Relaxed structures: I4/mmm Ca2ZnN2(001) on Cmcm CaSO4(010)

4 cells of Ca2ZnN2(001) on 1 of CaSO4(010), with [100] along [100]; the film is strained by −2.2% and −2.5% in the plane and +1.0% along its normal. The learned potential PET-MAD placed the film on the substrate, for up to three pairs of terminations. DFT then relaxed up to 6 Å on each side of the interface, with the rest of the substrate held and the rest of the film rigid, and the same atoms of each slab alone.

The interface (44 Ca, 32 N, 48 O, 12 S and 16 Zn atoms), relaxed in r2SCAN+rVV10:
152
Lattice="6.9452 0 0 0 6.9712 0 0 0 57.6" pbc="T T F"
O 2.242 1.742 7.129
O 4.696 1.746 7.119
S 3.472 1.742 7.925
Ca 6.942 1.737 8.007
O 0.01 4.022 8.214
O 0 6.422 8.21
O 3.478 0.542 8.831
O 3.475 2.939 8.834
S 0.001 5.223 9.057
Ca 3.47 5.225 9.325
O 1.187 5.23 9.967
O 5.753 5.22 9.957
O 1.19 1.741 10.202
O 5.757 1.74 10.203
Ca 3.472 1.741 11.01
S 0.001 1.742 11.079
O 3.473 4.044 11.413
O 3.473 6.409 11.41
O 0.001 0.558 11.964
O 0.002 2.925 11.964
Ca 0 5.228 12.257
S 3.473 5.227 12.303
O 2.284 5.228 13.169
O 4.661 5.228 13.169
O 2.284 1.743 13.302
O 4.661 1.743 13.302
Ca 0 1.743 14.159
S 3.473 1.743 14.176
O 0 4.049 14.502
O 0 6.408 14.502
O 3.473 0.563 15.06
O 3.473 2.922 15.06
S 0 5.228 15.386
Ca 3.473 5.228 15.403
O 1.188 5.228 16.259
O 5.757 5.228 16.259
O 1.188 1.743 16.392
O 5.757 1.743 16.392
Ca 3.473 1.743 17.249
S 0 1.743 17.266
O 3.473 4.049 17.592
O 3.473 6.408 17.592
O 0 0.563 18.15
O 0 2.922 18.15
Ca 0 5.228 18.493
S 3.473 5.228 18.476
O 2.284 5.228 19.349
O 4.661 5.228 19.349
O 2.284 1.743 19.483
O 4.661 1.743 19.483
Ca 0.007 1.742 20.407
S 3.474 1.743 20.351
O 6.916 4.043 20.683
O 6.916 6.413 20.685
O 3.475 0.565 21.244
O 3.475 2.921 21.244
Ca 3.463 5.228 21.546
S 6.929 5.228 21.582
O 1.187 5.228 22.426
O 5.738 5.227 22.453
O 1.139 1.741 22.708
O 5.715 1.745 22.929
Ca 3.416 1.742 23.357
S 0.031 1.742 23.715
O 3.427 4.027 23.68
O 3.428 6.429 23.679
S 3.412 5.228 24.547
O 0.123 0.541 24.562
O 0.127 2.941 24.565
Ca 6.878 5.226 24.839
O 2.188 5.229 25.353
O 4.627 5.228 25.374
Ca 1.649 0.002 27.27
N 3.365 1.738 27.342
Ca 1.648 3.474 27.268
Ca 5.074 3.49 27.312
N 6.848 5.224 27.262
Ca 5.074 6.959 27.313
N 6.835 1.738 27.724
N 3.364 5.223 27.864
Zn 3.354 1.739 29.229
Zn 6.853 5.223 29.165
Zn 6.833 1.738 29.521
Zn 3.35 5.223 29.626
N 6.829 5.224 30.993
N 3.355 1.738 31.059
N 6.827 1.738 31.346
N 3.353 5.224 31.429
Ca 1.617 3.479 31.457
Ca 5.093 3.48 31.456
Ca 1.617 6.968 31.457
Ca 5.093 6.967 31.455
Ca 3.355 1.738 33.68
Ca 6.827 1.738 33.68
Ca 3.355 5.224 33.68
Ca 6.827 5.224 33.68
N 1.619 3.481 33.91
N 5.091 3.481 33.91
N 1.619 6.966 33.91
N 5.091 6.966 33.91
Zn 1.618 3.481 35.737
Zn 5.091 3.481 35.737
Zn 1.618 6.966 35.737
Zn 5.091 6.966 35.737
N 1.618 3.481 37.565
N 5.091 3.481 37.565
N 1.618 6.966 37.565
N 5.091 6.966 37.565
Ca 3.355 1.738 37.793
Ca 6.827 1.738 37.793
Ca 3.355 5.223 37.793
Ca 6.827 5.223 37.793
Ca 1.619 3.481 40.008
Ca 5.091 3.481 40.008
Ca 1.619 6.966 40.008
Ca 5.091 6.966 40.008
N 3.355 1.738 40.237
N 6.827 1.738 40.237
N 3.355 5.224 40.237
N 6.827 5.224 40.237
Zn 3.355 1.738 42.065
Zn 6.827 1.738 42.065
Zn 3.355 5.224 42.065
Zn 6.827 5.224 42.065
N 3.355 1.738 43.893
N 6.827 1.738 43.893
N 3.355 5.223 43.893
N 6.827 5.223 43.893
Ca 1.618 3.481 44.121
Ca 5.091 3.481 44.121
Ca 1.618 6.966 44.121
Ca 5.091 6.966 44.121
Ca 3.355 1.737 46.311
Ca 6.828 1.737 46.311
Ca 3.355 5.223 46.311
Ca 6.828 5.223 46.311
N 1.62 3.479 46.528
N 5.092 3.479 46.528
N 1.62 6.964 46.528
N 5.092 6.964 46.528
Zn 1.619 3.482 48.347
Zn 5.091 3.482 48.347
Zn 1.619 6.968 48.347
Zn 5.091 6.968 48.347
N 1.615 3.483 50.174
N 5.088 3.483 50.174
N 1.615 6.968 50.174
N 5.088 6.968 50.174
Ca 3.354 1.739 50.447
Ca 6.827 1.739 50.447
Ca 3.354 5.225 50.447
Ca 6.827 5.225 50.447

The strained slab of I4/mmm Ca2ZnN2(001) alone (32 Ca, 32 N and 16 Zn atoms), relaxed in r2SCAN+rVV10:
80
Lattice="6.9452 0 0 0 6.9712 0 0 0 38.4" pbc="T T F"
Ca 1.514 3.478 7.665
Ca 4.987 3.477 7.665
Ca 1.514 6.963 7.665
Ca 4.987 6.963 7.665
N 3.25 1.735 7.908
N 6.722 1.735 7.908
N 3.25 5.221 7.908
N 6.722 5.221 7.908
Zn 3.251 1.734 9.735
Zn 6.724 1.734 9.735
Zn 3.251 5.22 9.735
Zn 6.724 5.22 9.735
N 3.252 1.733 11.557
N 6.725 1.733 11.557
N 3.252 5.219 11.557
N 6.725 5.219 11.557
Ca 1.516 3.476 11.788
Ca 4.988 3.476 11.788
Ca 1.516 6.961 11.788
Ca 4.988 6.962 11.788
Ca 3.252 1.733 13.979
Ca 6.724 1.733 13.979
Ca 3.252 5.219 13.979
Ca 6.724 5.219 13.979
N 1.516 3.476 14.209
N 4.988 3.476 14.209
N 1.516 6.962 14.209
N 4.988 6.962 14.209
Zn 1.515 3.476 16.036
Zn 4.988 3.476 16.036
Zn 1.515 6.962 16.036
Zn 4.988 6.962 16.036
N 1.515 3.476 17.864
N 4.988 3.476 17.864
N 1.515 6.962 17.864
N 4.988 6.962 17.864
Ca 3.252 1.733 18.092
Ca 6.724 1.733 18.092
Ca 3.252 5.219 18.092
Ca 6.724 5.219 18.092
Ca 1.516 3.476 20.307
Ca 4.988 3.476 20.307
Ca 1.516 6.962 20.307
Ca 4.988 6.962 20.307
N 3.252 1.733 20.536
N 6.724 1.733 20.536
N 3.252 5.219 20.536
N 6.724 5.219 20.536
Zn 3.252 1.733 22.364
Zn 6.724 1.733 22.364
Zn 3.252 5.219 22.364
Zn 6.724 5.219 22.364
N 3.252 1.733 24.192
N 6.724 1.733 24.192
N 3.252 5.219 24.192
N 6.724 5.219 24.192
Ca 1.515 3.476 24.42
Ca 4.988 3.476 24.42
Ca 1.515 6.962 24.42
Ca 4.988 6.962 24.42
Ca 3.252 1.732 26.61
Ca 6.725 1.732 26.61
Ca 3.252 5.218 26.61
Ca 6.725 5.218 26.61
N 1.517 3.474 26.827
N 4.989 3.474 26.827
N 1.517 6.96 26.827
N 4.989 6.96 26.827
Zn 1.516 3.478 28.646
Zn 4.988 3.478 28.646
Zn 1.516 6.963 28.646
Zn 4.988 6.963 28.646
N 1.512 3.478 30.473
N 4.985 3.478 30.473
N 1.512 6.964 30.473
N 4.985 6.964 30.473
Ca 3.252 1.735 30.746
Ca 6.724 1.735 30.746
Ca 3.252 5.22 30.746
Ca 6.724 5.22 30.746
